Relaxed structures: In0.1875Al0.625Ga0.1875N/GaN on Al0.3125Ga0.6875N(0001)

Each layer is strained to the substrate's lattice, and an alloy is one quasirandom cell.

Bulk In0.1875Al0.625Ga0.1875N, strained in its (0001) plane (10 Al, 3 Ga, 3 In and 16 N atoms), relaxed in r2SCAN+rVV10:
32
Lattice="6.314 0 0 -3.157 5.4681 0 0 0 10.4032" pbc="T T T"
N 1.734 0.902 0.52
N 0.057 3.78 0.533
N 3.122 3.615 0.671
N 4.615 0.854 0.795
Ga -1.57 4.578 1.219
In 0.045 1.836 1.324
Al 3.149 1.822 1.339
Al 1.587 4.559 1.307
N -1.712 4.6 3.174
N 1.689 4.617 3.207
N 3.176 1.841 3.278
N -0.034 1.703 3.419
Al 4.719 0.887 3.937
Al 3.15 3.658 3.884
Ga 1.585 0.889 3.962
In -0.019 3.688 3.981
N 3.164 3.651 5.816
N 1.579 0.884 5.921
N 4.724 0.893 5.876
N -0.016 3.645 6.082
Al 3.145 1.833 6.447
Al 0.005 1.803 6.518
Al 1.596 4.538 6.5
Al -1.604 4.55 6.552
N 3.035 1.87 8.315
N 0.114 1.875 8.413
N 1.573 4.436 8.36
N -1.565 4.572 8.454
Al 1.6 0.921 9.031
Al 0.018 3.653 9.021
In 4.706 0.908 9.101
Ga 3.146 3.628 9.092

A superlattice of the two layers (14 Al, 29 Ga, 5 In and 48 N atoms), relaxed in r2SCAN:
96
Lattice="6.314 0 0 -3.157 5.4681 0 0 0 31.2022" pbc="T T T"
N 1.723 0.9 0.616
N 4.608 0.854 0.631
N 0.046 3.786 0.646
N 3.122 3.626 0.686
In 0.002 1.817 1.323
Al 3.17 1.825 1.316
Ga -1.584 4.581 1.277
Al 1.596 4.588 1.294
N -1.708 4.608 3.21
N 1.706 4.652 3.193
N 3.2 1.85 3.26
N -0.033 1.712 3.419
Al 3.153 3.668 3.882
Ga 1.595 0.908 3.952
Al 4.728 0.904 3.954
In 0.004 3.702 3.963
N 3.159 3.657 5.806
N 1.582 0.896 5.909
N 4.726 0.902 5.879
N -0.013 3.653 6.066
Al 3.145 1.842 6.442
Al 0.01 1.814 6.509
Al 1.596 4.544 6.494
Al -1.602 4.558 6.53
N 3.035 1.876 8.303
N 1.574 4.44 8.347
N 0.117 1.882 8.398
N -1.563 4.577 8.43
Al 1.601 0.924 9.013
Al 0.018 3.659 9.003
In 4.708 0.914 9.082
Ga 3.149 3.635 9.074
N 1.733 0.9 10.9
N 0.055 3.783 10.912
N 3.124 3.617 11.049
N 4.616 0.854 11.176
Ga -1.568 4.579 11.606
In 0.047 1.84 11.699
Al 3.149 1.823 11.711
Al 1.588 4.557 11.68
N 3.173 1.838 13.639
N -1.708 4.592 13.561
N 1.688 4.608 13.574
N -0.034 1.7 13.789
Al 3.146 3.649 14.25
Ga 1.586 0.89 14.33
Al 4.714 0.882 14.282
In -0.011 3.682 14.367
N 4.713 0.879 16.198
N 3.153 3.635 16.175
N 1.582 0.883 16.28
N -0.008 3.631 16.46
Ga -0.02 1.773 16.925
Ga 3.16 1.815 16.894
Ga 1.601 4.55 16.942
Ga -1.614 4.541 16.96
N -0.008 1.794 18.876
N 3.158 1.816 18.854
N -1.598 4.546 18.898
N 1.591 4.55 18.886
Ga 1.578 0.904 19.522
Ga 4.729 0.901 19.531
Ga -0.002 3.629 19.499
Ga 3.152 3.628 19.543
N 1.579 0.907 21.469
N 4.731 0.906 21.475
N -0.001 3.638 21.457
N 3.154 3.636 21.484
Ga -0.001 1.819 22.113
Ga 3.154 1.815 22.127
Ga 1.572 4.55 22.117
Ga -1.576 4.551 22.113
N 0.001 1.822 24.062
N 3.156 1.819 24.072
N -1.576 4.557 24.062
N 1.576 4.556 24.064
Ga 1.575 0.91 24.715
Ga 4.739 0.911 24.712
Ga -0.001 3.643 24.714
Ga 3.158 3.647 24.704
N 3.16 3.651 26.648
N 1.576 0.914 26.665
N 4.741 0.916 26.66
N 0.001 3.646 26.664
Ga 0 1.827 27.324
Ga 3.16 1.831 27.292
Ga -1.58 4.557 27.308
Ga 1.584 4.559 27.299
N 3.163 1.84 29.23
N 1.59 4.562 29.242
N 0.001 1.832 29.288
N -1.583 4.558 29.257
Ga 1.605 0.917 29.889
Ga 4.716 0.911 29.897
Ga 3.155 3.646 29.918
Ga 0.01 3.674 29.905

A superlattice of the two layers (16 Al, 28 Ga, 4 In and 48 N atoms), relaxed in r2SCAN:
96
Lattice="6.314 0 0 -3.157 5.4681 0 0 0 31.2022" pbc="T T T"
N -0.041 1.697 0.642
N -1.711 4.596 0.631
N 3.193 1.848 0.736
N 1.699 4.636 0.674
Ga 1.564 0.91 1.332
Al 4.745 0.91 1.342
Al 3.156 3.666 1.324
In -0.009 3.651 1.351
N 3.166 3.663 3.237
N 1.57 0.909 3.304
N 4.745 0.919 3.278
N -0.011 3.654 3.464
Al 3.147 1.844 3.843
Al 0.014 1.825 3.938
Al -1.597 4.567 3.939
Al 1.598 4.554 3.896
N 3.037 1.875 5.715
N 0.119 1.889 5.828
N 1.572 4.449 5.759
N -1.558 4.585 5.848
Al 1.604 0.93 6.439
Al 0.021 3.667 6.43
In 4.708 0.919 6.51
Ga 3.149 3.639 6.485
N 1.736 0.905 8.332
N 0.059 3.788 8.346
N 3.126 3.62 8.475
N 4.621 0.86 8.608
Ga -1.568 4.582 9.038
In 0.051 1.845 9.138
Al 3.152 1.828 9.147
Al 1.592 4.564 9.116
N -1.709 4.598 11.001
N 1.694 4.614 11.016
N 3.177 1.843 11.086
N -0.03 1.704 11.235
Al 4.719 0.886 11.739
Al 3.149 3.655 11.707
Ga 1.59 0.894 11.783
In -0.009 3.69 11.804
N 3.154 3.638 13.649
N 1.583 0.886 13.748
N 4.716 0.883 13.669
N -0.007 3.636 13.908
Al -0.015 1.785 14.322
Al 3.159 1.814 14.289
Al 1.592 4.551 14.336
Al -1.603 4.543 14.355
N -0.009 1.793 16.211
N 3.157 1.815 16.189
N -1.599 4.545 16.231
N 1.591 4.549 16.219
Ga 1.578 0.903 16.876
Ga 4.728 0.9 16.884
Ga -0.002 3.629 16.854
Ga 3.152 3.627 16.895
N 1.578 0.904 18.831
N 4.729 0.902 18.837
N -0.003 3.634 18.818
N 3.152 3.632 18.843
Ga -0.003 1.815 19.481
Ga 3.153 1.811 19.495
Ga -1.578 4.547 19.48
Ga 1.571 4.546 19.485
N -0.003 1.816 21.438
N 3.154 1.815 21.448
N -1.58 4.55 21.437
N 1.574 4.549 21.441
Ga 1.574 0.903 22.094
Ga 4.734 0.904 22.094
Ga -0.004 3.638 22.094
Ga 3.154 3.64 22.093
N 4.735 0.907 24.05
N -0.004 3.642 24.05
N 3.155 3.644 24.049
N 1.574 0.906 24.05
Ga -0.003 1.821 24.706
Ga 3.154 1.819 24.695
Ga -1.58 4.553 24.706
Ga 1.575 4.553 24.703
N 3.154 1.823 26.646
N -0.002 1.825 26.664
N -1.579 4.556 26.665
N 1.574 4.555 26.659
Ga 1.582 0.915 27.309
Ga 4.727 0.913 27.305
Ga 0 3.647 27.327
Ga 3.152 3.64 27.307
N 1.587 0.924 29.263
N 4.723 0.918 29.255
N 0.001 3.65 29.297
N 3.149 3.638 29.255
Ga -0.006 1.807 29.908
Ga 3.159 1.828 29.95
Ga -1.6 4.569 29.903
Ga 1.595 4.574 29.926
